Relaxed structures: amorphous Zr51Ta40Y9 oxide

A learned potential made each cell by melting and quenching, and DFT then relaxed it at 0 K.

A cell of the glass, with its volume free (O69Ta13Y3Zr16), relaxed in r2SCAN+rVV10:
101
Lattice="10.9306 0 0 0 10.9306 0 0 0 10.9306" pbc="T T T"
O 0.402 1.784 0.01
Zr 5.747 2.969 0.077
O 4.467 4.676 0.305
Ta 0.965 0.059 0.358
O 2.8 0.332 0.491
O 1.845 4.41 0.45
O 0.782 8.955 0.473
Ta 6.853 0.095 0.75
O 5.302 9.95 0.724
O 7.676 1.914 0.796
O 9.901 10.531 0.785
O 10.121 4.04 1.026
O 2.915 7.064 1.24
O 6.956 4.468 1.405
O 5.347 1.532 1.532
Zr 4.768 8.093 1.746
O 6.433 6.864 1.871
Zr 8.478 3.32 2.078
Zr 3.183 5.057 2.112
O 7.749 10.248 2.321
O 2.611 2.805 2.422
Zr 0.638 3.482 2.583
O 3.467 9.517 2.558
O 0.905 10.681 2.671
Zr 9.779 10.823 2.704
O 9.781 1.813 2.79
O 4.814 3.988 2.952
O 1.439 5.201 2.989
Zr 4.303 2.031 3.141
Zr 6.177 5.483 3.349
O 4.29 6.486 3.269
O 9.753 4.316 3.478
O 5.811 8.78 3.562
Ta 2.255 9.925 3.835
O 7.363 3.485 3.974
O 6.351 0.609 4.061
O 3.48 0.526 4.329
Ta 7.105 9.825 4.259
O 2.01 8.208 4.363
O 9.212 9.666 4.371
O 0.881 2.955 4.543
O 7.809 6.086 4.537
Ta 8.793 4.523 5.119
O 4.88 2.331 5.158
O 2.998 4.58 5.318
O 5.567 5.449 5.47
Y 3.27 6.835 5.475
Zr 6.934 1.8 5.663
O 7.3 8.71 5.847
O 10.511 5.05 5.922
O 2.123 10.465 5.905
O 8.666 2.837 6.097
Ta 1.245 3.861 6.095
O 7.927 0.059 6.158
Ta 3.63 0.849 6.313
Zr 4.603 3.969 6.425
O 0.285 8.495 6.354
Ta 9.364 9.349 6.397
Zr 6.885 6.818 6.607
O 9.141 7.36 6.682
O 4.98 7.559 6.685
O 5.423 0.447 6.843
O 2.942 2.52 6.797
O 7.99 5.083 6.941
O 1.606 5.876 6.855
O 0.382 2.634 7.142
O 10.63 10.659 7.114
O 6.248 2.958 7.217
Ta 10.897 6.697 7.308
O 2.76 8.305 7.35
Ta 1.485 9.617 7.693
O 2.989 0.117 8.098
Zr 7.987 3.53 8.235
O 4.196 4.754 8.203
O 8.597 9.375 8.184
Zr 7.042 10.717 8.333
O 8.224 1.452 8.452
O 6.427 6.752 8.618
Y 10.485 1.473 8.687
O 10.287 5.709 8.743
Zr 4.488 7.727 8.691
O 0.513 8.078 8.766
O 5.342 9.601 8.825
O 1.42 3.947 9.038
O 9.668 3.438 9.418
O 0.76 10.607 9.402
O 2.887 6.369 9.518
Ta 3.167 4.288 9.738
O 6.843 4.168 9.764
O 3.953 2.533 9.92
O 3.014 8.978 9.877
Zr 4.079 10.896 9.925
O 5.955 0.973 9.958
Y 9.614 8.681 10.238
Ta 0.059 4.599 10.283
O 7.757 10.126 10.338
Ta 1.855 7.547 10.685
O 5.151 7.458 10.72
Zr 6.732 6.173 10.757
O 8.41 7.058 10.754
O 0.3 6.436 10.887

A cell of the glass, with its volume free (O69Ta13Y3Zr16), relaxed in r2SCAN+rVV10:
101
Lattice="11.0424 0 0 0 11.0424 0 0 0 11.0424" pbc="T T T"
Ta 10.936 7.143 0.079
O 3.594 7.027 0.346
O 7.514 10.102 0.297
O 9.039 7.016 0.39
Y 2.33 0.772 0.647
O 4.03 2.111 0.567
O 0.084 5.188 0.662
O 8.241 4.52 0.755
Y 8.346 1.105 0.923
Ta 3.426 3.744 1.119
Zr 7.34 8.25 1.11
O 5.202 4.614 1.233
O 0.785 8.09 1.368
O 10.023 2.315 1.654
O 5.576 8.749 1.799
O 6.873 2.305 1.936
O 3.312 10.204 1.903
O 2.061 2.764 2.128
Ta 6.826 4.101 2.145
Zr 10.11 4.253 2.143
O 0.844 0.046 2.202
Y 4.619 6.679 2.202
O 6.835 6.364 2.516
O 9.145 0.029 2.697
O 3.166 4.985 2.743
Zr 1.672 9.269 2.758
O 8.417 8.383 2.853
O 8.442 4.458 3.239
Zr 4.804 9.951 3.291
Zr 10.807 1.235 3.392
O 10.278 6.224 3.469
O 0.038 3.318 3.746
O 2.073 7.404 3.778
O 6.829 10.305 3.904
Zr 1.998 3.959 4.003
O 6.034 4.123 3.957
Zr 8.204 6.489 4.035
O 4.648 7.999 4.022
Ta 8.707 9.842 4.141
O 0.234 9.131 4.169
O 4.837 0.748 4.309
O 2.991 9.83 4.577
O 1.389 0.964 4.841
O 7.705 1.896 4.919
Ta 0.251 7.051 4.93
O 10.019 0.095 4.993
O 9.4 8.082 5.02
O 1.169 5.415 5.145
O 3.312 3.154 5.235
Ta 3.276 7.778 5.387
Ta 7.012 3.545 5.498
Zr 3.312 1 5.624
O 8.367 4.954 5.596
O 7.136 7.274 5.703
Zr 6.517 0.434 5.76
Zr 0.639 10.26 5.943
O 3.808 6.062 5.992
O 7.954 9.899 6.023
O 1.517 8.152 6.158
O 5.742 2.352 6.501
O 10.249 6.564 6.639
O 5.803 4.743 6.657
O 4.532 8.384 6.776
O 4.758 11.008 6.758
Zr 8.722 8.127 6.999
Zr 5.755 6.671 7.103
O 2.285 10.715 7.126
Zr 3.799 4.062 7.156
O 10.461 9.287 7.295
O 2.699 2.22 7.385
O 7.999 3.267 7.397
Zr 9.434 4.801 7.416
O 0.04 0.61 7.73
O 7.099 0.709 7.828
O 11.04 3.773 7.791
O 7.77 6.549 8.198
O 2.415 4.99 8.293
Zr 3.91 9.862 8.27
Ta 6.508 2.592 8.549
Ta 1.692 1.167 8.604
O 4.757 3.152 8.72
O 8.389 9.355 8.688
O 4.755 6.118 8.763
O 2.927 8.266 8.971
Ta 10.36 10.271 9.055
O 5.651 9.66 9.254
O 9.755 5.324 9.43
Ta 7.204 10.66 9.442
O 3.211 0.346 9.49
O 7.05 4.181 9.541
Zr 0.801 4.419 9.519
Ta 3.146 6.548 9.679
O 1.112 6.519 9.772
O 9.166 0.425 9.9
O 1.301 2.44 9.969
O 10.557 8.62 9.99
O 0.843 10.878 10.026
O 6.784 1.473 10.138
Ta 7.918 5.693 10.197
O 2.654 4.631 10.733
O 6.605 6.875 10.815

A cell of the glass, with its volume free (O71Ta13Y3Zr17), relaxed in r2SCAN+rVV10:
104
Lattice="10.9499 0 0 0 10.9499 0 0 0 10.9499" pbc="T T T"
O 10.365 3.889 0.061
O 10.463 1.191 0.163
Ta 8.141 6.487 0.224
Ta 2.704 1.593 0.376
O 7.81 0.95 0.457
Ta 9.162 2.551 0.464
O 10.113 6.664 0.579
Zr 1.1 4.843 0.674
Ta 4.395 5.233 0.688
O 6.553 9.481 0.686
O 9.143 9.794 0.842
O 2.037 0.07 1.207
O 1.657 2.878 1.239
O 7.822 4.935 1.201
O 3.685 8.962 1.224
O 5.304 6.85 1.374
O 4.314 2.056 1.602
Zr 10.846 10.647 1.597
O 8.135 7.608 1.815
O 2.888 5.26 1.899
O 0.531 8.719 1.986
O 8.891 2.89 2.295
O 0.342 5.461 2.527
Zr 7.736 9.757 2.479
O 5.282 4.535 2.58
Ta 2.483 9.334 2.621
Zr 10.188 7.21 2.706
O 9.291 0.305 2.867
O 6.367 0.083 3.027
Zr 7.363 4.578 3.151
Ta 4.735 2.8 3.284
O 2.509 7.581 3.262
Y 4.731 7.37 3.401
O 6.66 2.664 3.518
O 1.144 10.734 3.479
O 8.771 6.044 3.795
O 3.893 9.696 3.834
Ta 8.748 1.827 4.04
Y 2.041 5.477 4.035
O 6.403 8.741 4.039
O 9.127 8.653 4.062
O 3.241 3.487 4.22
O 6.389 5.98 4.454
O 4.545 1.411 4.742
O 8.599 3.715 4.703
O 0.091 6.88 4.733
O 10.417 1.785 4.835
Zr 5.516 10.567 4.829
Zr 7.667 7.501 5.032
O 7.768 0.688 5.14
O 3.883 6.253 5.212
Zr 9.932 5.157 5.345
Zr 0.806 0.273 5.432
O 0.794 4.348 5.502
O 1.288 9.186 5.721
O 5.271 3.79 5.804
O 1.988 1.784 6.169
Zr 10.343 8.445 6.185
O 10.041 10.516 6.211
Ta 3.782 2.598 6.259
Ta 5.269 5.633 6.35
O 9.023 6.664 6.44
O 6.235 7.354 6.628
O 3.949 9.926 6.592
O 6.329 10.537 6.73
O 8.348 8.879 6.964
Zr 8.199 0.251 7.154
O 9.844 4.236 7.22
Zr 0.821 3.318 7.279
O 2.882 3.92 7.34
O 7.891 2.317 7.416
O 7.06 5.108 7.43
Zr 2.455 8.91 7.436
O 4.556 1.606 7.571
O 2.422 6.923 7.656
O 10.596 1.771 7.941
O 1.363 10.615 7.881
O 4.562 5.506 8.035
O 0.134 8.125 8.037
Ta 8.272 3.949 8.218
Zr 7.617 7.31 8.234
Zr 4.974 10.641 8.318
O 1.022 4.574 8.779
Ta 2.727 5.505 8.85
O 9.278 10.759 9.016
O 6.81 0.507 9.116
O 6.391 9.086 9.124
O 3.748 9.162 9.145
Ta 0.272 0.455 9.172
O 8.729 5.758 9.327
O 1.681 1.637 9.71
O 8.743 8.275 9.829
O 7.996 3.12 9.974
Zr 10.914 7.905 10.017
O 6.585 6.855 10.109
O 4.213 0.874 10.176
O 3.932 6.556 10.229
O 1.428 6.514 10.275
Ta 7.821 10.128 10.264
O 0.488 9.801 10.394
O 2.978 4.294 10.486
Y 5.994 1.972 10.675
Zr 4.974 8.273 10.67
O 5.56 4.036 10.863

A cell of the glass, with its volume free (O71Ta13Y3Zr17), relaxed in r2SCAN+rVV10:
104
Lattice="11.0443 0 0 0 11.0443 0 0 0 11.0443" pbc="T T T"
O 9.528 4.575 0.142
O 0.683 7.986 0.122
O 4.261 2.984 0.439
O 2.919 9.233 0.507
O 8.708 8.912 0.647
Ta 0.651 1.642 0.662
O 8.177 0.85 0.815
O 2.678 0.938 0.874
Ta 4.791 5.165 1.023
Zr 7.084 10.257 1.077
O 5.189 0.553 1.231
O 3.647 6.659 1.165
O 0.939 5.628 1.621
O 10.485 2.732 1.748
Zr 1.956 7.543 1.715
O 9.432 6.541 1.81
Ta 3.994 10.182 1.751
O 0.07 0.326 1.979
Ta 3.771 2.225 2.096
O 5.532 9.227 2.112
O 8.015 3.1 2.193
O 6.105 5.947 2.187
Zr 9.611 4.521 2.309
Ta 9.397 8.385 2.29
O 1.929 2.635 2.534
O 3.843 4.259 2.469
Zr 9.231 1.213 2.656
O 0.154 8.655 2.724
O 8.527 10.155 2.729
O 2.84 9.043 3.037
Zr 1.742 4.679 3.194
O 3.508 0.389 3.308
O 5.124 2.155 3.532
O 7.502 1.016 3.72
O 2.419 6.553 3.683
O 8.091 8.021 3.727
Y 1.154 10.635 3.738
O 8.245 4.871 3.842
O 10.912 4.798 3.988
Zr 6.847 6.412 4.03
Zr 7.118 2.971 4.215
O 10.081 0.093 4.383
O 9.492 2.582 4.369
O 5.782 4.609 4.659
Zr 8.177 10.103 4.791
Ta 4.909 0.624 4.886
O 5.013 7.024 4.906
Zr 3.141 8.098 4.908
O 6.167 10.281 4.944
O 2.9 4.046 5.076
O 1.105 1.311 5.245
O 1.289 9.003 5.304
Ta 4.279 5.268 5.643
O 3.844 9.926 5.574
Zr 9.475 4.629 5.66
O 6.032 1.892 5.781
O 8.125 6.257 5.834
Ta 10.242 1.495 5.875
O 9.564 8.95 5.931
O 7.959 3.34 6.141
O 8.436 0.53 6.174
O 3.645 1.149 6.343
O 0.064 3.25 6.369
O 2.975 6.657 6.424
Zr 2.115 2.641 6.498
Ta 0.111 9.064 6.84
O 10.882 11.025 7.055
O 4.827 4.706 7.249
O 0.404 7.161 7.205
Zr 7.341 1.742 7.432
Ta 3.775 10.466 7.545
O 9.624 5.027 7.648
O 7.544 8.553 7.605
O 1.993 4.419 7.685
O 2.071 9.641 7.69
O 5.758 0.266 7.759
O 9.586 1.953 7.818
Zr 8.254 6.594 7.86
O 4.845 9.013 8.023
Ta 1.805 6.28 8.103
O 1.679 1.9 8.298
O 6.669 5.781 8.585
Ta 6.595 9.747 8.61
O 4.471 2.756 8.771
Y 0.025 3.572 8.808
O 10.833 9.314 8.821
O 8.073 0.041 8.89
Zr 10.117 0.272 9.003
O 7.103 2.983 9.003
Ta 5.57 4.352 9.173
O 2.558 7.553 9.202
O 3.396 10.982 9.385
O 0.624 5.627 9.503
O 9.172 7.153 9.53
Zr 1.703 9.335 9.842
Zr 3.126 1.919 9.886
O 4.223 5.262 10.123
O 10.193 1.947 10.315
O 0.73 0.098 10.389
O 6.324 9.503 10.425
O 1.543 3 10.668
Zr 10.353 6.44 10.814
Y 8.079 2.912 10.992
O 6.362 4.404 11.026

A cell of the glass, with its volume free (O69Ta13Y3Zr16), relaxed in r2SCAN+rVV10:
101
Lattice="11.0372 0 0 0 11.0372 0 0 0 11.0372" pbc="T T T"
O 6.064 8.587 0.038
Zr 4.433 10.176 0.066
O 0.55 6.097 0.209
O 8.825 7.538 0.238
O 3.894 1.041 0.301
O 1.872 2.712 0.451
Ta 6.128 4.431 0.485
Ta 8.353 0.765 0.633
O 4.411 3.532 0.624
Y 0.417 10.116 0.56
O 8.002 4.928 0.911
O 8.925 10.018 0.926
Ta 7.448 8.549 1.246
O 10.115 1.355 1.424
O 0.086 4.134 1.704
O 0.604 8.31 1.77
Zr 3.23 2.345 1.928
O 4.175 9.37 1.943
O 7.411 1.559 1.957
O 1.768 10.958 2.083
Ta 0.527 6.572 2.261
O 6.99 7.06 2.307
O 2.222 5.748 2.394
O 6.247 4.225 2.484
O 6.798 9.696 2.586
O 9.686 6.349 2.732
Ta 10.655 2.553 2.821
Ta 8.174 5.237 2.788
O 4.271 0.848 2.912
O 1.489 2.226 3.2
Ta 3.064 10.361 3.193
O 9.128 3.668 3.291
O 3.578 3.553 3.59
Y 6.428 0.677 3.713
Y 5.362 8.032 3.712
O 4.499 6.07 4.149
O 0.853 6.871 4.213
O 3.026 8.688 4.193
O 10.222 1.522 4.349
Zr 5.46 4.272 4.374
Zr 2.546 5.539 4.401
O 7.244 5.468 4.455
O 0.345 9.673 4.54
O 0.835 4.164 4.77
O 5.105 10.133 4.81
O 2.681 0.327 4.922
O 5.694 2.284 5.066
O 7.873 10.838 5.089
Zr 2.303 2.479 5.228
Zr 9.924 10.773 5.248
O 6.717 7.807 5.41
Zr 1.489 8.342 5.527
O 3.326 4.159 5.967
O 9.286 5.379 6.157
O 2.548 6.678 6.159
Ta 4.095 10.851 6.261
Ta 10.779 4.281 6.406
O 6.122 4.457 6.354
O 9.224 9.046 6.357
Zr 7.258 9.394 6.506
Zr 7.326 6.069 6.569
O 3.692 1.625 6.715
O 0.925 2.502 6.667
O 3.088 9.507 7.001
O 10.479 0.183 7.091
Zr 5.42 2.756 7.16
O 5.846 10.933 7.208
O 0.798 8.752 7.446
O 0.796 5.267 7.472
O 4.882 6.256 7.618
O 9.754 3.093 7.665
Zr 3.037 5.391 7.801
O 7.307 2.251 7.876
O 6.899 7.796 7.939
Zr 10.074 9.416 8.26
O 7.762 4.978 8.363
O 8.011 10.243 8.39
Zr 0.181 1.523 8.463
O 4.253 3.793 8.455
O 9.44 7.414 8.483
Ta 6.86 0.672 8.919
Zr 2.318 8.82 8.937
O 2.067 1.341 8.96
O 5.087 1.441 9.009
Zr 5.348 7.388 9.15
Ta 8.596 3.583 9.162
O 3.012 7.025 9.158
O 4.443 9.272 9.238
O 2.06 4.323 9.579
O 10.758 10.884 9.598
O 8.529 1.47 9.86
Zr 3.399 2.493 9.853
O 9.903 4.954 9.874
O 0.258 8.42 9.94
O 10.618 2.739 10.05
Ta 10.09 6.901 10.117
O 6.933 3.295 10.28
O 5.632 5.945 10.605
O 2.44 9.791 10.694
O 6.627 0.103 10.782
Ta 0.645 4.113 10.845

A cell of the glass, with its volume free (O71Ta13Y3Zr17), relaxed in r2SCAN+rVV10:
104
Lattice="10.9688 0 0 0 10.9688 0 0 0 10.9688" pbc="T T T"
Zr 6.63 8.448 0.012
O 9.55 9.78 0.135
O 7.722 1.815 0.375
Ta 9.166 0.618 0.517
O 2.792 6.914 0.492
O 2.764 1.809 0.743
Zr 10.25 7.987 0.876
O 10.742 1.333 1.02
O 6.101 3.826 1.002
O 10.243 5.966 1.067
O 5.736 6.865 1.208
O 1.059 8.989 1.283
O 0.615 3.912 1.438
Zr 4.239 3.036 1.468
O 8.654 4.009 1.461
O 8.125 7.826 1.543
Y 1.525 0.186 1.665
Zr 7.537 5.768 1.679
O 3.62 9.177 1.704
O 5.381 1.274 1.768
O 6.405 9.521 1.811
Zr 3.973 7.018 2.043
O 8.48 0.16 2.306
O 3.865 4.943 2.343
Y 7.229 2.399 2.581
Ta 10.267 4.398 2.649
Zr 4.836 10.549 2.705
O 9.971 8.653 2.875
Ta 8.049 9.302 3.031
O 3.117 0.75 3.148
O 9.43 2.8 3.346
O 9.042 5.816 3.253
O 5.063 3.041 3.471
O 6.631 5.297 3.643
O 1.04 10.235 3.654
O 1.302 7.573 4.044
O 7.236 7.83 4.054
Ta 4.847 4.744 4.224
O 4.319 6.857 4.156
O 6.637 10.393 4.21
O 0.116 4.148 4.5
O 3.976 9.778 4.475
Ta 10.915 8.803 4.696
Ta 2.411 0.022 4.828
O 9.06 9.722 4.766
O 2.929 4.839 4.913
O 7.611 2.352 4.951
Ta 8.166 6.322 5.03
O 2.081 1.84 5.247
O 9.875 1.118 5.334
Ta 9.583 2.943 5.321
O 9.77 7.246 5.267
Zr 2.456 6.789 5.517
Y 5.573 8.526 5.455
Zr 7.979 0.355 5.658
O 8.468 4.578 5.845
O 0.651 10.327 5.911
Zr 1.764 3.602 6.026
O 5.383 4.246 5.957
O 7.081 6.88 6.498
O 1.044 8.107 6.528
O 6.167 1.118 6.6
O 3.904 7.59 6.618
O 3.027 10.643 6.679
Zr 6.788 3.113 6.912
O 10.924 3.18 6.889
O 1.668 5.617 7.114
O 8.737 2.23 7.248
O 7.923 10.338 7.394
O 5.374 9.386 7.554
Ta 1.498 10.006 7.619
O 2.839 3.204 7.734
O 9.352 7.755 7.781
O 0.996 0.865 8.217
O 7.224 4.53 8.33
Zr 0.302 7.093 8.301
Zr 5.98 0.281 8.448
Ta 10.34 2.104 8.486
Ta 4.506 7.964 8.484
Zr 7.981 6.396 8.596
O 10.932 9.433 8.554
O 4.134 6.017 8.669
O 2.462 8.503 8.696
O 6.43 2.262 8.887
Ta 2.898 4.692 8.935
Zr 8.953 9.519 8.916
O 9.952 5.668 8.98
O 4.168 0.733 9.066
O 6.235 7.427 9.129
O 9.48 0.648 9.402
O 0.828 2.952 9.568
Zr 2.565 1.58 9.712
O 1.401 5.505 9.695
O 9.363 3.238 9.751
O 7.044 10.172 9.932
O 8.47 7.884 10.095
Zr 7.296 3.536 10.245
O 0.577 7.781 10.228
O 4.392 8.766 10.246
O 3.655 3.629 10.281
O 2.062 10.6 10.433
Zr 10.775 4.555 10.554
O 7.638 5.554 10.61
Ta 2.327 8.663 10.824
